Relaxed structures from a DFT study of Ga on Si's site next to interstitial Li in Si (Fd-3m)

They can include metastable forms and reference structures, such as a clean host or a free molecule. Learned potentials proposed many of the starting structures, and made any amorphous part.

A periodic cell (GaLiSi255), relaxed in HSE06:
257
Lattice="-10.8781 10.8781 10.8781 10.8781 -10.8781 10.8781 10.8781 10.8781 -10.8781" pbc="T T T"
Si 10.878 8.157 -8.158
Si 8.162 10.878 -8.161
Si 9.518 6.798 -6.799
Si 6.804 9.518 -6.803
Si 6.795 14.951 -6.792
Si 10.878 5.452 -5.426
Si 8.16 8.158 -5.441
Si 5.448 10.877 -5.446
Si 8.158 13.594 -5.434
Si 5.437 16.315 -5.435
Si 9.518 4.079 -4.08
Si 14.958 4.08 -4.076
Si 6.801 6.798 -4.08
Si 12.237 6.807 -4.07
Si 4.092 9.521 -4.087
Si 9.517 9.519 -4.079
Si 6.797 12.237 -4.077
Si 4.077 14.956 -4.076
Si 10.878 2.719 -2.721
Si 16.318 2.718 -2.718
Si 2.733 5.428 -2.715
Si 8.16 5.437 -2.72
Si 13.596 5.44 -2.718
Si 5.442 8.157 -2.721
Si 10.876 8.163 -2.714
Si 8.157 10.877 -2.719
Si 5.435 13.594 -2.716
Si 2.715 16.313 -2.716
Si 4.079 1.36 -1.36
Si 14.957 1.358 -1.359
Si 1.359 4.078 -1.36
Si 6.804 4.074 -1.36
Si 12.236 4.079 -1.359
Si 17.677 4.076 -1.358
Si 4.092 6.791 -1.356
Si 9.517 6.799 -1.359
Si 14.954 6.799 -1.358
Si 1.386 9.501 -1.377
Si 6.798 9.519 -1.359
Si 4.073 12.236 -1.356
Si 9.517 12.237 -1.358
Si 1.357 14.951 -1.356
Si 1.358 20.395 -1.358
Si 0 -0.001 0.001
Si 5.439 0 0
Si 10.878 0 -0.001
Si 16.317 -0.001 0
Si 2.72 2.72 0
Si 8.162 2.716 0
Si 13.591 2.713 -0.001
Si 0.006 5.439 0.006
Si 5.447 5.432 -0.001
Si 10.877 5.439 0
Si 16.297 5.419 -0.003
Si 2.727 8.148 -0.011
Si 8.157 8.159 -0.001
Si 5.437 10.878 0
Si 2.743 13.621 0.012
Si 0 16.316 0
Ga 0.074 10.952 0.074
Si 4.079 -1.36 1.359
Si 9.52 -1.357 1.359
Si 14.957 -1.36 1.36
Si 1.356 1.36 1.357
Si 6.798 1.36 1.359
Si 12.234 1.357 1.361
Si 17.676 1.358 1.361
Si -1.361 4.078 1.36
Si 4.078 4.081 1.359
Si 9.518 4.079 1.36
Si 14.945 4.067 1.363
Si 1.361 6.806 1.362
Si 6.797 6.801 1.359
Si 12.236 6.798 1.361
Si -1.377 9.501 1.386
Si 4.073 9.522 1.358
Si 9.517 9.52 1.359
Si 6.797 12.238 1.36
Si 1.428 12.306 1.428
Si -1.357 14.951 1.358
Si 4.099 14.977 1.36
Si 1.36 17.676 1.361
Si -1.359 20.395 1.359
Si 5.44 -2.719 2.719
Si 10.879 -2.719 2.718
Si 2.713 -0.001 2.713
Si 8.159 0.001 2.718
Si 13.598 0 2.72
Si 0 2.72 2.72
Si 5.437 2.721 2.717
Si 10.878 2.72 2.72
Si 16.315 2.716 2.721
Si -2.716 5.429 2.733
Si 2.718 5.441 2.719
Si 8.158 5.443 2.716
Si 13.594 5.437 2.721
Si -0.012 8.148 2.728
Si 5.435 8.162 2.716
Si 10.877 8.162 2.717
Si 2.743 10.89 2.744
Si 8.157 10.878 2.72
Si 0.011 13.621 2.744
Si 5.441 13.6 2.722
Si -2.716 16.313 2.716
Si 2.721 16.32 2.722
Si 4.079 -4.076 4.08
Si 1.358 -1.36 4.079
Si 6.799 -1.358 4.076
Si 12.238 -1.361 4.078
Si -1.361 1.36 4.08
Si 4.067 1.363 4.068
Si 9.517 1.36 4.078
Si 14.957 1.358 4.082
Si 1.358 4.081 4.079
Si 6.795 4.086 4.073
Si 12.236 4.079 4.082
Si -1.357 6.791 4.093
Si 4.077 6.802 4.078
Si 9.518 6.804 4.075
Si 14.95 6.795 4.086
Si -4.088 9.522 4.093
Si 1.357 9.522 4.073
Si 6.797 9.519 4.079
Si -1.357 12.236 4.073
Si 4.099 12.238 4.1
Si -4.076 14.956 4.078
Si 1.36 14.977 4.1
Si 2.718 -2.719 5.44
Si 8.155 -2.723 5.438
Si 13.611 -2.716 5.429
Si -0.001 0 5.439
Si 5.419 -0.003 5.42
Si 10.884 0.006 5.44
Si 2.716 2.721 5.438
Si 8.162 2.733 5.429
Si 13.596 2.718 5.441
Si -0.001 5.432 5.448
Si 5.437 5.443 5.438
Si 10.877 5.448 5.432
Si -2.722 8.157 5.442
Si 2.715 8.162 5.436
Si 8.157 8.16 5.438
Si 13.594 8.159 5.444
Si -5.447 10.877 5.448
Si 0 10.878 5.438
Si -2.716 13.594 5.436
Si 2.721 13.6 5.442
Si -5.435 16.315 5.438
Si 5.437 16.315 5.437
Si 5.452 10.879 5.452
Si 6.796 -4.082 6.797
Si 12.269 -4.125 6.754
Si 4.075 -1.358 6.799
Si 9.518 -1.36 6.79
Si 1.358 1.36 6.799
Si 6.753 1.391 6.754
Si 12.239 1.361 6.806
Si -1.36 4.074 6.805
Si 4.072 4.086 6.796
Si 9.521 4.092 6.791
Si -4.081 6.798 6.802
Si 1.358 6.801 6.798
Si 6.798 6.801 6.798
Si 12.236 6.798 6.802
Si -6.804 9.518 6.805
Si -1.36 9.519 6.798
Si 4.078 9.519 6.798
Si 9.518 9.517 6.799
Si -4.077 12.237 6.798
Si 1.36 12.238 6.798
Si 6.807 12.237 6.808
Si -6.792 14.951 6.796
Si 10.936 -2.77 8.108
Si 13.605 -0.011 8.148
Si 8.108 0.057 8.108
Si 10.866 2.727 8.148
Si 10.879 -8.161 8.16
Si 8.155 -5.441 8.155
Si 5.437 -2.723 8.155
Si 2.717 0.001 8.159
Si -0.001 2.716 8.163
Si 5.428 2.733 8.163
Si -2.721 5.437 8.16
Si 2.715 5.443 8.159
Si 8.157 5.442 8.157
Si -5.441 8.158 8.16
Si -0.001 8.159 8.158
Si 5.437 8.16 8.158
Si 10.877 8.158 8.16
Si -8.162 10.878 8.163
Si -2.719 10.877 8.158
Si 2.719 10.878 8.158
Si 8.163 10.877 8.164
Si -5.435 13.594 8.159
Si 9.52 -9.52 9.521
Si 9.518 -4.089 9.519
Si 1.358 -1.357 9.521
Si 6.789 -1.36 9.519
Si 4.078 1.36 9.518
Si 9.501 1.386 9.501
Si -4.081 4.079 9.519
Si 1.359 4.079 9.518
Si 6.791 4.092 9.522
Si -6.8 6.798 9.519
Si -1.36 6.799 9.518
Si 4.074 6.804 9.518
Si 9.518 6.798 9.519
Si -4.08 9.519 9.518
Si 1.358 9.52 9.517
Si 6.798 9.517 9.519
Si -1.359 12.237 9.517
Li 9.57 -1.306 9.571
Si 8.159 -8.161 10.88
Si 8.108 -2.77 10.936
Si 2.717 -2.719 10.88
Si -0.002 0 10.879
Si 5.439 0.006 10.885
Si -2.721 2.719 10.879
Si 2.719 2.72 10.879
Si 8.148 2.727 10.867
Si -0.001 5.439 10.878
Si 5.431 5.448 10.877
Si -5.426 5.452 10.879
Si -8.159 8.157 10.879
Si -2.715 8.164 10.877
Si 2.716 8.162 10.878
Si 8.159 8.158 10.878
Si 4.078 -1.361 12.238
Si 1.36 1.357 12.235
Si 6.805 1.361 12.24
Si -1.36 4.079 12.237
Si 4.081 4.079 12.237
Si -4.071 6.807 12.237
Si 1.36 6.798 12.237
Si 6.801 6.798 12.237
Si 6.753 -4.124 12.27
Si 5.428 -2.716 13.612
Si 2.719 0 13.598
Si 8.148 -0.011 13.606
Si -0.002 2.713 13.592
Si 5.441 2.718 13.597
Si -2.719 5.44 13.597
Si 2.72 5.437 13.595
Si 5.443 8.159 13.594
Si 1.362 4.067 14.946
Si 1.359 -1.36 14.958
Si -1.36 1.358 14.957
Si 4.081 1.358 14.957
Si -4.077 4.08 14.958
Si -1.359 6.799 14.954
Si 4.086 6.795 14.951
Si -0.001 -0.001 16.317
Si -2.719 2.718 16.318
Si 2.72 2.716 16.316
Si -0.004 5.419 16.298
Si 1.36 1.358 17.677
Si -1.359 4.076 17.678

A periodic cell (GaLiSi255), relaxed in DD-r2SCAN (8.5% exact exchange):
257
Lattice="-10.8755 10.8755 10.8755 10.8755 -10.8755 10.8755 10.8755 10.8755 -10.8755" pbc="T T T"
Si 9.517 9.515 -9.517
Si 10.876 8.155 -8.156
Si 8.16 10.875 -8.159
Si 9.516 6.797 -6.797
Si 6.802 9.516 -6.801
Si 6.794 14.947 -6.79
Si 10.876 5.45 -5.425
Si 8.158 8.156 -5.439
Si 5.446 10.875 -5.444
Si 8.157 13.591 -5.433
Si 5.436 16.312 -5.433
Si 9.516 4.078 -4.079
Si 14.954 4.079 -4.075
Si 6.799 6.797 -4.079
Si 12.234 6.805 -4.07
Si 4.09 9.519 -4.085
Si 9.515 9.517 -4.078
Si 6.796 12.234 -4.075
Si 4.076 14.952 -4.074
Si 10.876 2.719 -2.72
Si 16.314 2.718 -2.718
Si 2.732 5.427 -2.715
Si 8.158 5.436 -2.719
Si 13.593 5.439 -2.718
Si 5.44 8.155 -2.72
Si 10.874 8.161 -2.714
Si 2.726 10.865 -2.728
Si 8.156 10.875 -2.718
Si 5.434 13.591 -2.715
Si 2.715 16.31 -2.715
Si 4.078 1.36 -1.359
Si 9.517 1.359 -1.36
Si 14.953 1.358 -1.359
Si 1.359 4.077 -1.36
Si 6.802 4.074 -1.359
Si 12.233 4.078 -1.359
Si 17.673 4.075 -1.357
Si 4.09 6.79 -1.356
Si 9.515 6.798 -1.358
Si 14.95 6.798 -1.357
Si 1.385 9.503 -1.373
Si 6.796 9.517 -1.358
Si 4.072 12.234 -1.356
Si 9.515 12.234 -1.357
Si 1.358 14.948 -1.356
Si 1.358 20.391 -1.357
Si 0 -0.001 0.001
Si 5.437 0 0
Si 10.875 0 -0.001
Si 16.313 0 0
Si 2.719 2.719 0.001
Si 8.16 2.716 0
Si 13.588 2.713 -0.001
Si 0.006 5.438 0.007
Si 5.446 5.431 -0.001
Si 10.875 5.438 0
Si 16.294 5.419 -0.003
Si 2.726 8.148 -0.01
Si 8.156 8.158 0
Si 5.436 10.876 0.001
Si 2.74 13.616 0.012
Si 0 16.312 0.001
Ga 0.07 10.946 0.071
Si 4.078 -1.359 1.359
Si 9.518 -1.357 1.359
Si 14.954 -1.36 1.36
Si 1.356 1.36 1.357
Si 6.796 1.36 1.358
Si 12.232 1.357 1.361
Si 17.672 1.358 1.36
Si -1.361 4.077 1.36
Si 4.078 4.081 1.359
Si 9.515 4.079 1.36
Si 14.942 4.067 1.363
Si 1.361 6.804 1.362
Si 6.796 6.8 1.359
Si 12.233 6.797 1.361
Si -1.373 9.503 1.385
Si 4.072 9.52 1.358
Si 9.515 9.518 1.359
Si 6.796 12.236 1.36
Si 1.42 12.296 1.421
Si -1.356 14.948 1.359
Si 4.096 14.972 1.36
Si 1.36 17.672 1.36
Si 5.438 -2.718 2.718
Si 10.876 -2.718 2.717
Si 2.712 -0.001 2.713
Si 8.157 0.001 2.717
Si 13.595 0 2.719
Si 0 2.719 2.72
Si 5.436 2.72 2.716
Si 10.875 2.72 2.72
Si 16.312 2.716 2.721
Si -2.716 5.428 2.733
Si 2.718 5.44 2.718
Si 8.157 5.442 2.716
Si 13.591 5.437 2.721
Si -0.011 8.148 2.727
Si 5.434 8.16 2.716
Si 10.875 8.16 2.717
Si -2.729 10.865 2.727
Si 2.74 10.888 2.741
Si 8.155 10.876 2.719
Si 0.012 13.616 2.741
Si 5.44 13.597 2.722
Si -2.716 16.31 2.716
Si 2.721 16.316 2.722
Si 4.079 -4.075 4.079
Si 1.358 -1.359 4.078
Si 6.797 -1.358 4.075
Si 12.235 -1.36 4.077
Si -1.36 1.36 4.079
Si 4.066 1.363 4.067
Si 9.515 1.36 4.077
Si 14.953 1.358 4.081
Si 1.358 4.081 4.078
Si 6.794 4.085 4.072
Si 12.233 4.078 4.081
Si -1.357 6.79 4.091
Si 4.076 6.801 4.077
Si 9.516 6.803 4.074
Si 14.947 6.794 4.086
Si -4.086 9.519 4.091
Si 1.358 9.52 4.073
Si 6.796 9.517 4.078
Si -1.356 12.234 4.073
Si 4.096 12.236 4.097
Si -4.075 14.952 4.077
Si 1.359 14.972 4.097
Si 2.717 -2.718 5.439
Si 8.153 -2.722 5.436
Si 13.608 -2.715 5.428
Si -0.001 0 5.438
Si 5.418 -0.003 5.419
Si 10.882 0.007 5.438
Si 2.715 2.72 5.437
Si 8.16 2.733 5.428
Si 13.593 2.718 5.44
Si -0.001 5.431 5.446
Si 5.436 5.442 5.437
Si 10.874 5.446 5.431
Si -2.721 8.155 5.441
Si 2.715 8.16 5.435
Si 8.156 8.158 5.437
Si 13.59 8.157 5.443
Si -5.445 10.875 5.447
Si 0 10.876 5.437
Si -2.716 13.591 5.435
Si 2.721 13.597 5.441
Si -5.434 16.312 5.437
Si 5.436 16.312 5.437
Si 5.449 10.877 5.45
Si 6.795 -4.08 6.796
Si 12.266 -4.122 6.754
Si 4.074 -1.358 6.798
Si 9.516 -1.359 6.788
Si 1.358 1.36 6.797
Si 6.753 1.391 6.754
Si 12.236 1.361 6.804
Si -1.36 4.074 6.803
Si 4.071 4.085 6.794
Si 9.519 4.091 6.791
Si -4.079 6.797 6.8
Si 1.358 6.8 6.797
Si 6.796 6.8 6.797
Si 12.233 6.796 6.8
Si -6.802 9.516 6.803
Si -1.359 9.517 6.797
Si 4.078 9.517 6.797
Si 9.516 9.516 6.798
Si -4.076 12.234 6.797
Si 1.36 12.236 6.797
Si 6.805 12.234 6.806
Si -6.791 14.947 6.794
Si 10.934 -2.768 8.108
Si 8.107 0.059 8.108
Si 10.865 2.727 8.148
Si 10.876 -8.159 8.158
Si 8.153 -5.439 8.154
Si 5.436 -2.722 8.154
Si 2.716 0.001 8.158
Si -0.001 2.716 8.161
Si 5.427 2.733 8.161
Si -2.72 5.436 8.159
Si 2.715 5.443 8.157
Si 8.155 5.441 8.156
Si -5.44 8.156 8.159
Si -0.001 8.158 8.156
Si 5.436 8.158 8.157
Si 10.874 8.156 8.158
Si -8.16 10.875 8.161
Si -2.718 10.875 8.156
Si 2.718 10.876 8.156
Si 8.161 10.874 8.162
Si -5.434 13.591 8.157
Si 9.518 -9.517 9.519
Si 9.516 -4.088 9.517
Si 1.358 -1.357 9.519
Si 6.787 -1.359 9.517
Si 4.077 1.36 9.516
Si 9.502 1.385 9.503
Si -4.08 4.078 9.517
Si 1.359 4.079 9.516
Si 6.79 4.091 9.52
Si -6.798 6.797 9.517
Si -1.359 6.798 9.516
Si 4.073 6.803 9.516
Si 9.516 6.796 9.517
Si -4.079 9.517 9.516
Si 1.358 9.518 9.515
Si 6.797 9.516 9.517
Li 9.566 -1.309 9.567
Si 8.157 -8.159 10.877
Si 8.107 -2.768 10.935
Si 2.716 -2.718 10.877
Si -0.002 0 10.876
Si 5.437 0.007 10.882
Si -2.721 2.719 10.876
Si 2.719 2.72 10.876
Si 8.147 2.727 10.865
Si -5.426 5.45 10.877
Si -0.001 5.438 10.875
Si 5.431 5.446 10.875
Si -8.157 8.155 10.876
Si -2.715 8.161 10.875
Si 2.716 8.16 10.876
Si 8.157 8.156 10.875
Si 4.077 -1.36 12.236
Si 1.36 1.357 12.233
Si 6.804 1.361 12.237
Si -1.36 4.078 12.234
Si 4.08 4.078 12.234
Si -4.071 6.805 12.235
Si 1.36 6.797 12.234
Si 6.799 6.796 12.234
Si 6.753 -4.122 12.267
Si 5.427 -2.715 13.609
Si 2.719 0 13.596
Si -0.002 2.713 13.589
Si 5.439 2.718 13.594
Si -2.718 5.439 13.594
Si 2.72 5.437 13.592
Si 5.442 8.157 13.591
Si 1.362 4.067 14.943
Si 4.085 6.794 14.948
Si 1.359 -1.36 14.954
Si -1.36 1.358 14.954
Si 4.08 1.358 14.954
Si -4.076 4.079 14.955
Si -1.358 6.798 14.951
Si -0.001 0 16.314
Si -2.718 2.718 16.315
Si 2.72 2.716 16.312
Si -0.003 5.419 16.295
Si 1.36 1.358 17.673
Si -1.358 4.075 17.674

A periodic cell (GaLiSi255), relaxed in r2SCAN:
257
Lattice="-10.8885 10.8885 10.8885 10.8885 -10.8885 10.8885 10.8885 10.8885 -10.8885" pbc="T T T"
Si 9.529 9.526 -9.528
Si 10.889 8.165 -8.166
Si 8.17 10.888 -8.169
Si 9.528 6.805 -6.805
Si 6.81 9.528 -6.809
Si 6.802 14.965 -6.798
Si 5.452 10.888 -5.451
Si 10.889 5.456 -5.432
Si 8.168 8.166 -5.445
Si 8.166 13.607 -5.439
Si 5.442 16.331 -5.44
Si 9.528 4.083 -4.084
Si 14.972 4.084 -4.08
Si 6.808 6.805 -4.083
Si 12.248 6.814 -4.075
Si 4.095 9.531 -4.09
Si 9.526 9.528 -4.082
Si 6.804 12.249 -4.08
Si 4.081 14.97 -4.079
Si 10.888 2.722 -2.723
Si 16.333 2.721 -2.721
Si 2.735 5.434 -2.718
Si 8.167 5.443 -2.722
Si 13.609 5.445 -2.721
Si 5.447 8.165 -2.723
Si 10.887 8.171 -2.717
Si 2.729 10.878 -2.731
Si 8.165 10.888 -2.721
Si 5.441 13.607 -2.718
Si 2.718 16.33 -2.718
Si 4.083 1.361 -1.361
Si 9.529 1.36 -1.362
Si 14.971 1.36 -1.36
Si 1.361 4.082 -1.361
Si 6.81 4.079 -1.361
Si 12.248 4.083 -1.36
Si 17.694 4.08 -1.359
Si 4.095 6.798 -1.357
Si 9.526 6.806 -1.36
Si 14.968 6.806 -1.359
Si 1.386 9.515 -1.374
Si 6.804 9.528 -1.36
Si 4.077 12.248 -1.357
Si 9.526 12.249 -1.359
Si 1.359 14.966 -1.357
Si 1.36 20.415 -1.359
Si 0 -0.001 0.001
Si 5.444 0 0
Si 10.888 0 -0.001
Si 16.332 0 0
Si 2.722 2.722 0.001
Si 8.17 2.72 0
Si 13.604 2.716 -0.001
Si 0.006 5.444 0.007
Si 5.452 5.438 -0.001
Si 10.888 5.444 0
Si 16.313 5.425 -0.002
Si 2.729 8.157 -0.01
Si 8.165 8.167 0
Si 5.442 10.889 0.001
Si 2.743 13.632 0.013
Si 0 16.331 0.001
Ga 0.07 10.959 0.071
Si 4.082 -1.361 1.36
Si 9.529 -1.359 1.36
Si 14.971 -1.361 1.362
Si 1.358 1.362 1.359
Si 6.805 1.362 1.36
Si 12.246 1.358 1.362
Si 17.693 1.36 1.362
Si -1.362 4.082 1.362
Si 4.082 4.085 1.36
Si 9.527 4.083 1.362
Si 14.96 4.072 1.365
Si 1.362 6.812 1.363
Si 6.804 6.808 1.36
Si 12.248 6.805 1.362
Si -1.375 9.515 1.387
Si 4.077 9.531 1.36
Si 9.526 9.529 1.361
Si 1.421 12.31 1.422
Si 6.804 12.25 1.362
Si -1.358 14.966 1.36
Si 4.101 14.99 1.362
Si 1.361 17.693 1.362
Si 5.445 -2.721 2.721
Si 10.889 -2.721 2.72
Si 2.716 -0.001 2.716
Si 8.167 0.001 2.72
Si 13.611 0 2.723
Si 0 2.723 2.723
Si 5.442 2.724 2.719
Si 10.888 2.723 2.723
Si 16.331 2.719 2.724
Si -2.719 5.434 2.736
Si 2.721 5.446 2.722
Si 8.166 5.449 2.719
Si 13.607 5.443 2.724
Si -0.011 8.157 2.73
Si 5.441 8.17 2.719
Si 10.888 8.17 2.72
Si -2.732 10.878 2.73
Si 2.743 10.901 2.744
Si 8.165 10.889 2.722
Si 0.012 13.632 2.744
Si 5.446 13.613 2.725
Si -2.719 16.33 2.719
Si 2.724 16.336 2.725
Si 4.083 -4.08 4.084
Si 1.359 -1.361 4.083
Si 6.805 -1.359 4.08
Si 12.249 -1.362 4.082
Si -1.362 1.361 4.084
Si 4.071 1.364 4.072
Si 9.526 1.361 4.082
Si 14.971 1.36 4.086
Si 1.359 4.085 4.083
Si 6.802 4.09 4.077
Si 12.248 4.083 4.086
Si -1.358 6.798 4.096
Si 4.081 6.809 4.082
Si 9.527 6.811 4.079
Si 14.965 6.802 4.091
Si -4.091 9.531 4.096
Si 1.359 9.531 4.078
Si 6.804 9.528 4.083
Si -1.358 12.248 4.078
Si 4.101 12.25 4.102
Si -4.08 14.97 4.082
Si 1.361 14.99 4.102
Si 2.721 -2.721 5.446
Si 8.163 -2.725 5.443
Si 13.624 -2.718 5.434
Si -0.001 0 5.445
Si 5.425 -0.003 5.426
Si 10.894 0.007 5.445
Si 2.718 2.724 5.443
Si 8.17 2.736 5.434
Si 13.609 2.721 5.447
Si 5.442 5.449 5.443
Si 10.887 5.453 5.438
Si -2.724 8.165 5.448
Si 2.718 8.17 5.441
Si 8.165 8.168 5.443
Si 13.606 8.167 5.449
Si 0 10.889 5.443
Si -2.719 13.607 5.441
Si 2.724 13.613 5.447
Si -5.44 16.331 5.443
Si 5.442 16.331 5.443
Si -0.002 5.438 5.453
Si -5.451 10.888 5.453
Si 5.456 10.89 5.457
Si 6.803 -4.085 6.804
Si 12.281 -4.127 6.761
Si 4.079 -1.359 6.806
Si 9.528 -1.36 6.796
Si 1.359 1.362 6.805
Si 6.761 1.393 6.762
Si 12.251 1.363 6.813
Si -1.362 4.079 6.811
Si 4.076 4.09 6.802
Si 9.53 4.096 6.799
Si -4.084 6.805 6.808
Si 1.359 6.808 6.805
Si 6.804 6.808 6.805
Si 12.248 6.804 6.808
Si -6.81 9.528 6.811
Si -1.361 9.528 6.805
Si 4.082 9.528 6.805
Si 9.528 9.527 6.806
Si -4.081 12.249 6.805
Si 6.813 12.249 6.814
Si 1.361 12.25 6.805
Si -6.799 14.965 6.802
Si 10.947 -2.771 8.117
Si 8.117 0.059 8.118
Si 10.889 -8.168 8.167
Si 8.163 -5.446 8.163
Si 5.442 -2.725 8.164
Si 2.72 0.001 8.167
Si -0.001 2.72 8.17
Si 5.433 2.736 8.171
Si 10.878 2.73 8.158
Si -2.723 5.443 8.168
Si 2.718 5.449 8.167
Si 8.164 5.448 8.165
Si -5.446 8.166 8.168
Si -0.001 8.168 8.166
Si 5.442 8.168 8.166
Si 10.887 8.166 8.168
Si -8.169 10.888 8.17
Si -2.722 10.888 8.166
Si 2.722 10.889 8.165
Si 8.171 10.887 8.171
Si -5.44 13.607 8.167
Si 9.529 -9.528 9.53
Si 9.527 -4.093 9.528
Si 1.359 -1.359 9.53
Si 6.795 -1.36 9.528
Si 4.081 1.361 9.527
Si 9.514 1.386 9.515
Si -4.084 4.083 9.528
Si 1.361 4.083 9.528
Si 6.798 4.096 9.531
Si -6.806 6.805 9.528
Si -1.361 6.806 9.527
Si 4.078 6.811 9.528
Si 9.528 6.804 9.528
Si -4.083 9.528 9.527
Si 1.36 9.529 9.527
Si 6.805 9.527 9.528
Li 9.578 -1.311 9.578
Si 8.167 -8.168 10.89
Si 8.117 -2.771 10.948
Si 2.72 -2.721 10.89
Si -0.002 0 10.889
Si 5.444 0.007 10.895
Si -2.724 2.722 10.889
Si 2.722 2.723 10.889
Si 8.157 2.73 10.878
Si -0.001 5.444 10.888
Si -5.433 5.456 10.89
Si 5.437 5.453 10.888
Si -8.167 8.165 10.889
Si -2.718 8.171 10.888
Si 2.719 8.17 10.888
Si 8.167 8.166 10.888
Si 1.361 1.358 12.247
Si -1.361 4.083 12.249
Si 4.085 4.083 12.249
Si -4.076 6.814 12.249
Si 1.361 6.805 12.249
Si 6.807 6.804 12.249
Si 6.761 -4.127 12.282
Si 4.081 -1.362 12.25
Si 6.812 1.363 12.252
Si 5.433 -2.718 13.625
Si 2.722 0 13.612
Si -0.002 2.716 13.605
Si 5.446 2.721 13.61
Si -2.722 5.445 13.61
Si 2.723 5.443 13.608
Si 5.448 8.167 13.607
Si 1.361 -1.361 14.972
Si -1.361 1.36 14.972
Si 4.085 1.36 14.972
Si -4.08 4.084 14.973
Si 1.364 4.072 14.96
Si -1.36 6.806 14.969
Si 4.09 6.802 14.965
Si -0.001 0 16.333
Si -2.722 2.721 16.334
Si 2.723 2.719 16.332
Si -0.003 5.425 16.314
Si 1.361 1.36 17.694
Si -1.36 4.08 17.694
